Relaxed surfaces of ZrGaGe (Cmcm)

Miller indices refer to the conventional cell with roughly a = 3.9 Å, b = 14.9 Å, c = 3.8 Å. A slab's termination, or an adsorbate's site, needn't be the most stable one. Unless it was free, the lattice is the bulk crystal's, which may come from another functional.

A (131) slab (8 Ga, 8 Ge and 8 Zr atoms), relaxed in RPBE:
24
Lattice="5.4901 0 0 1.3431 8.565 0 0 0 22.4526" pbc="T T F"
Ge 3.541 6.565 7.338
Ge 2.186 4.292 7.481
Ga 0.924 0.725 7.666
Ga 3.762 1.048 7.738
Zr 4.894 3.834 7.689
Zr 6.254 6.777 7.839
Zr 2.084 2.343 9.794
Ge 6.207 5.113 10.015
Ga 4.734 8.141 9.968
Ge 4.838 2.674 10.125
Zr 3.431 5.512 10.077
Ga 2.006 8.225 10.084
Ge 3.495 3.899 12.328
Zr 4.902 1.062 12.375
Ge 2.126 1.46 12.438
Ga 2.18 6.913 12.369
Ga 4.942 6.997 12.484
Zr 0.759 4.23 12.658
Zr 3.422 8.361 14.613
Ga 4.571 5.525 14.715
Zr 3.439 2.739 14.764
Ga 1.919 5.849 14.787
Ge 0.657 2.282 14.972
Ge 4.792 0.008 15.114

A (131) slab with O added as an adsorbate (16 Ga, 16 Ge, 1 O and 16 Zr atoms), relaxed in RPBE with the first 24 atoms held:
49
Lattice="-4.1469 8.565 0 -6.8332 -8.565 0 0 0 22.4526" pbc="T T F"
Ge -8.782 -2 6.088
Ge -3.292 -2 6.088
Ge -4.647 -4.273 6.231
Ge -3.304 4.292 6.231
Zr -7.429 -4.731 6.439
Ga -10.056 0.725 6.416
Ga -4.566 0.725 6.416
Zr -6.086 3.834 6.439
Ga -7.218 1.048 6.488
Ga -1.728 1.048 6.488
Zr -6.069 -1.787 6.589
Zr -4.726 6.777 6.589
Zr -8.896 2.343 8.544
Zr -3.406 2.343 8.544
Ga -7.589 -0.424 8.718
Ga -2.099 -0.424 8.718
Ge -6.116 -3.452 8.765
Zr -8.893 -3.053 8.827
Zr -3.403 -3.053 8.827
Ga -10.317 -0.34 8.834
Ga -4.827 -0.34 8.834
Ge -4.773 5.113 8.765
Ge -7.485 -5.891 8.875
Ge -6.142 2.674 8.875
Ga -4.607 -1.629 11.067
Zr -6.096 1.033 11.111
Zr -0.578 1.051 11.133
Ge -2.001 3.893 11.061
Ga -3.341 6.9 11.131
Ga -7.414 -1.586 11.184
Ga -1.913 -1.602 11.213
Ge -8.848 1.505 11.227
Ge -3.367 1.456 11.165
Ge -7.483 3.984 11.177
Zr -6.086 -4.309 11.403
Zr -4.739 4.221 11.388
Zr -3.383 -0.148 13.344
Zr -8.879 -0.237 13.354
Ga -7.816 -3.06 13.458
Ga -5.203 -2.339 13.513
Zr -1.975 2.754 13.503
Ge -6.088 -6.281 13.646
Ge -4.738 2.304 13.617
Ga -3.598 5.808 13.552
Zr -7.456 2.916 13.701
Ga -2.268 -2.701 13.827
Ge -0.656 0.071 13.897
Ge -6.188 0.19 13.921
O -7.123 4.398 14.868

A (131) slab with O added as an adsorbate (16 Ga, 16 Ge, 1 O and 16 Zr atoms), relaxed in RPBE with the first 24 atoms held:
49
Lattice="-4.1469 8.565 0 -6.8332 -8.565 0 0 0 22.4526" pbc="T T F"
Ge -8.782 -2 6.088
Ge -3.292 -2 6.088
Ge -4.647 -4.273 6.231
Ge -3.304 4.292 6.231
Zr -7.429 -4.731 6.439
Ga -10.056 0.725 6.416
Ga -4.566 0.725 6.416
Zr -6.086 3.834 6.439
Ga -7.218 1.048 6.488
Ga -1.728 1.048 6.488
Zr -6.069 -1.787 6.589
Zr -4.726 6.777 6.589
Zr -8.896 2.343 8.544
Zr -3.406 2.343 8.544
Ga -7.589 -0.424 8.718
Ga -2.099 -0.424 8.718
Ge -6.116 -3.452 8.765
Zr -8.893 -3.053 8.827
Zr -3.403 -3.053 8.827
Ga -10.317 -0.34 8.834
Ga -4.827 -0.34 8.834
Ge -4.773 5.113 8.765
Ge -7.485 -5.891 8.875
Ge -6.142 2.674 8.875
Ge -1.988 3.868 11.037
Ga -4.693 -1.647 11.135
Zr -6.079 1.069 11.143
Zr -0.594 1.057 11.11
Ge -7.502 3.879 11.063
Ga -3.354 6.89 11.114
Ga -7.414 -1.553 11.196
Ga -1.945 -1.555 11.222
Ge -8.861 1.455 11.175
Ge -3.361 1.466 11.194
Zr -6.093 -4.324 11.41
Zr -4.731 4.222 11.432
Zr -8.938 -0.21 13.338
Zr -3.433 -0.145 13.415
Ga -7.713 -2.974 13.459
Zr -7.667 2.771 13.53
Zr -2.092 2.783 13.538
Ga -6.429 5.549 13.47
Ga -3.513 5.786 13.531
Ga -4.901 -2.751 13.559
Ge -6.233 -6.295 13.696
Ge -5.072 2.411 13.742
Ge -0.689 -0.132 13.766
Ge -6.272 -0.029 13.875
O -3.479 1.714 14.614

A (131) slab with O added as an adsorbate (16 Ga, 16 Ge, 1 O and 16 Zr atoms), relaxed in RPBE with the first 24 atoms held:
49
Lattice="-4.1469 8.565 0 -6.8332 -8.565 0 0 0 22.4526" pbc="T T F"
Ge -8.782 -2 6.088
Ge -3.292 -2 6.088
Ge -4.647 -4.273 6.231
Ge -3.304 4.292 6.231
Zr -7.429 -4.731 6.439
Ga -10.056 0.725 6.416
Ga -4.566 0.725 6.416
Zr -6.086 3.834 6.439
Ga -7.218 1.048 6.488
Ga -1.728 1.048 6.488
Zr -6.069 -1.787 6.589
Zr -4.726 6.777 6.589
Zr -8.896 2.343 8.544
Zr -3.406 2.343 8.544
Ga -7.589 -0.424 8.718
Ga -2.099 -0.424 8.718
Ge -6.116 -3.452 8.765
Zr -8.893 -3.053 8.827
Zr -3.403 -3.053 8.827
Ga -10.317 -0.34 8.834
Ga -4.827 -0.34 8.834
Ge -4.773 5.113 8.765
Ge -7.485 -5.891 8.875
Ge -6.142 2.674 8.875
Ge -7.478 3.902 11.045
Ga -10.124 -1.699 11.149
Ga -7.399 -1.574 11.146
Ga -1.965 -1.638 11.11
Zr -0.604 1.016 11.143
Zr -6.102 1.057 11.096
Ge -1.966 3.826 11.065
Ga -4.672 -1.634 11.161
Ge -8.866 1.494 11.218
Ge -3.368 1.446 11.258
Zr -6.059 -4.321 11.441
Zr -4.719 4.261 11.356
Zr -8.786 -0.257 13.34
Ge -6.051 -6.402 13.49
Ga -7.438 -2.825 13.515
Ge -4.844 2.349 13.483
Zr -7.48 2.798 13.511
Ga -6.282 5.515 13.527
Ge -4.648 7.723 13.475
Ga -4.703 -2.822 13.57
Zr -3.272 -0.106 13.561
Ga -3.177 5.447 13.63
Zr -1.997 2.732 13.661
Ge -6.106 -0.042 13.845
O -2.268 1.123 14.805

A (131) slab (16 Ga, 16 Ge and 16 Zr atoms), relaxed in RPBE with the first 24 atoms held:
48
Lattice="-4.1469 8.565 0 -6.8332 -8.565 0 0 0 22.4526" pbc="T T F"
Ge -8.782 -2 6.088
Ge -3.292 -2 6.088
Ge -4.647 -4.273 6.231
Ge -3.304 4.292 6.231
Zr -7.429 -4.731 6.439
Ga -10.056 0.725 6.416
Ga -4.566 0.725 6.416
Zr -6.086 3.834 6.439
Ga -7.218 1.048 6.488
Ga -1.728 1.048 6.488
Zr -6.069 -1.787 6.589
Zr -4.726 6.777 6.589
Zr -8.896 2.343 8.544
Zr -3.406 2.343 8.544
Ga -7.589 -0.424 8.718
Ga -2.099 -0.424 8.718
Ge -6.116 -3.452 8.765
Zr -8.893 -3.053 8.827
Zr -3.403 -3.053 8.827
Ga -10.317 -0.34 8.834
Ga -4.827 -0.34 8.834
Ge -4.773 5.113 8.765
Ge -7.485 -5.891 8.875
Ge -6.142 2.674 8.875
Ga -10.141 -1.651 11.117
Ga -4.649 -1.649 11.115
Zr -6.078 1.059 11.122
Zr -0.588 1.059 11.121
Ge -7.486 3.889 11.07
Ge -1.996 3.887 11.069
Ga -7.379 -1.569 11.219
Ga -1.888 -1.569 11.22
Ge -8.855 1.453 11.185
Ge -3.364 1.451 11.184
Zr -6.075 -4.337 11.412
Zr -4.732 4.227 11.412
Ga -7.741 -3.036 13.447
Zr -8.891 -0.214 13.36
Zr -3.4 -0.214 13.36
Ga -6.398 5.526 13.448
Ga -4.906 -2.722 13.524
Zr -7.525 2.727 13.503
Zr -2.035 2.728 13.502
Ga -3.56 5.836 13.528
Ge -6.161 -6.299 13.706
Ge -4.817 2.267 13.705
Ge -6.179 -0.009 13.862
Ge -0.69 -0.009 13.859
